Relaxed point defects in CuI (P63mc)

Each is one defect in a periodic cell, named by the atoms that it adds and removes. Nearby atoms may have rearranged, and its site needn't be the most stable one. Unless it was free, the lattice is the bulk crystal's, which may come from another functional.

One interstitial H atom (Cu24HI24, charge +1), relaxed in r2SCAN+rVV10:
49
Lattice="8.4259 0 -6.9578 -4.213 7.2971 -6.9578 4.213 7.2971 6.9578" pbc="T T T"
Cu 4.221 4.862 -10.429
Cu 2.05 8.495 -10.374
I 4.199 4.86 -7.842
I 2.1 8.498 -7.811
I 6.316 8.511 -7.802
Cu 4.159 2.453 -6.919
Cu 2.094 6.054 -6.936
Cu 6.253 6.081 -6.9
Cu 4.205 9.722 -6.939
Cu 0.027 9.762 -6.918
Cu 6.331 13.321 -6.904
H 8.474 2.39 -5.986
I 2.11 6.085 -4.356
I 4.221 9.737 -4.359
I 8.436 9.736 -4.361
I 4.216 2.448 -4.347
I -2.104 6.085 -4.347
I 6.331 6.088 -4.333
I 0.014 9.748 -4.345
I 6.332 13.389 -4.339
I 8.446 2.438 -4.148
Cu 2.11 1.216 -3.468
Cu 0.008 4.872 -3.464
Cu 4.216 4.876 -3.472
Cu 2.122 8.514 -3.469
Cu 6.328 8.529 -3.468
Cu 10.535 8.517 -3.467
Cu 0.022 12.174 -3.463
Cu 4.216 12.162 -3.474
Cu 8.453 4.941 -3.416
Cu -2.016 8.479 -3.404
I 2.179 1.162 -0.873
I -0.018 4.935 -0.862
I 4.21 4.865 -0.887
I 8.416 4.861 -0.855
I 2.108 8.515 -0.881
I 6.303 8.511 -0.88
I 10.448 8.463 -0.869
I -0.006 12.155 -0.881
I 4.208 12.155 -0.885
Cu -0.002 2.407 -0.657
Cu 2.139 6.096 0.025
Cu 6.304 6.087 0.014
Cu 0.013 9.73 0.014
Cu 4.21 9.731 0.01
Cu 2.099 13.316 0.039
I 2.13 6.089 2.605
I 6.331 6.09 2.596
I 4.217 9.737 2.608

One interstitial H atom (Cu24HI24, charge -1), loosely relaxed in r2SCAN+rVV10:
49
Lattice="8.4259 0 -6.9578 -4.213 7.2971 -6.9578 4.213 7.2971 6.9578" pbc="T T T"
I 4.082 4.92 -8.006
I 6.328 8.361 -7.797
I 2.092 8.527 -7.838
Cu 2.038 6.098 -6.982
Cu 4.274 9.662 -6.985
Cu 8.385 9.661 -7.021
Cu 6.324 13.265 -6.969
Cu 7.567 2.906 -6.66
Cu 5.086 2.914 -6.637
Cu 6.327 5.061 -6.644
H 6.341 3.628 -5.822
I -2.059 6.082 -4.434
I 2.19 6.073 -4.415
I 0.041 9.709 -4.395
I 8.443 9.745 -4.438
I 4.251 9.755 -4.392
I 6.315 13.42 -4.407
I 4.131 2.374 -4.274
I 8.548 2.369 -4.291
I 6.355 6.192 -4.294
Cu 0.054 4.851 -3.62
Cu 8.453 12.186 -3.61
Cu 6.347 1.263 -3.469
Cu 4.297 4.839 -3.47
Cu 8.417 4.838 -3.476
Cu 2.162 8.506 -3.521
Cu 0.009 12.141 -3.502
Cu 4.226 12.181 -3.496
Cu -1.999 8.46 -3.387
Cu 6.351 8.603 -3.401
I 0.137 4.927 -1.054
I 10.512 8.328 -1.049
I 4.265 4.847 -0.883
I 8.41 4.812 -0.883
I 2.137 8.53 -0.93
I 0.011 12.107 -0.923
I 4.174 12.159 -0.92
I 1.984 1.26 -0.84
I 6.423 8.562 -0.847
Cu 4.278 9.709 -0.059
Cu 2.082 13.424 -0.062
Cu 4.143 2.386 -0.039
Cu 2.188 6.105 -0.041
Cu 6.341 6.135 -0.027
I 2.108 6.035 2.535
I 4.229 9.703 2.526
I 6.317 6.073 2.571
Cu 2.112 8.49 3.347
Cu 6.257 8.457 3.573

One interstitial H atom (Cu24HI24, atomic moments summing to 0.8 μB), loosely relaxed in r2SCAN+rVV10:
49
Lattice="8.4259 0 -6.9578 -4.213 7.2971 -6.9578 4.213 7.2971 6.9578" pbc="T T T"
Cu 2.135 8.526 -10.386
I 4.081 4.916 -7.996
I 6.326 8.343 -7.809
I 2.09 8.526 -7.814
Cu 2.021 6.102 -6.951
Cu 4.285 9.651 -6.967
Cu 8.38 9.657 -7.024
Cu 6.328 13.261 -6.953
Cu 5.007 2.867 -6.681
Cu 7.643 2.87 -6.698
Cu 6.319 5.169 -6.687
H 6.334 3.641 -6.06
I -2.07 6.097 -4.441
I 2.172 6.074 -4.387
I 0.026 9.72 -4.384
I 4.246 9.733 -4.374
I 8.442 9.729 -4.438
I 6.325 13.403 -4.386
I 4.182 2.4 -4.279
I 8.498 2.39 -4.301
I 6.355 6.136 -4.287
Cu 0.03 4.85 -3.625
Cu 8.469 12.166 -3.618
Cu 2.138 8.511 -3.501
Cu 0.016 12.151 -3.492
Cu 4.223 12.165 -3.491
Cu 8.447 4.838 -3.432
Cu 4.264 4.851 -3.429
Cu -2.013 8.474 -3.403
Cu 6.356 8.59 -3.405
I 0.134 4.928 -1.039
I 10.532 8.343 -1.045
I 1.985 1.272 -0.855
I 8.416 4.804 -0.861
I 4.254 4.857 -0.858
I 2.133 8.525 -0.917
I 6.447 8.558 -0.853
I 0.012 12.109 -0.914
I 4.178 12.152 -0.916
Cu 4.29 9.693 -0.083
Cu 2.089 13.424 -0.074
Cu 4.137 2.391 -0.02
Cu 2.187 6.123 0.003
Cu 6.347 6.135 -0.022
I 4.244 9.713 2.51
I 2.106 6.046 2.567
I 6.328 6.077 2.574
Cu 2.13 8.51 3.33
Cu 6.269 8.469 3.553
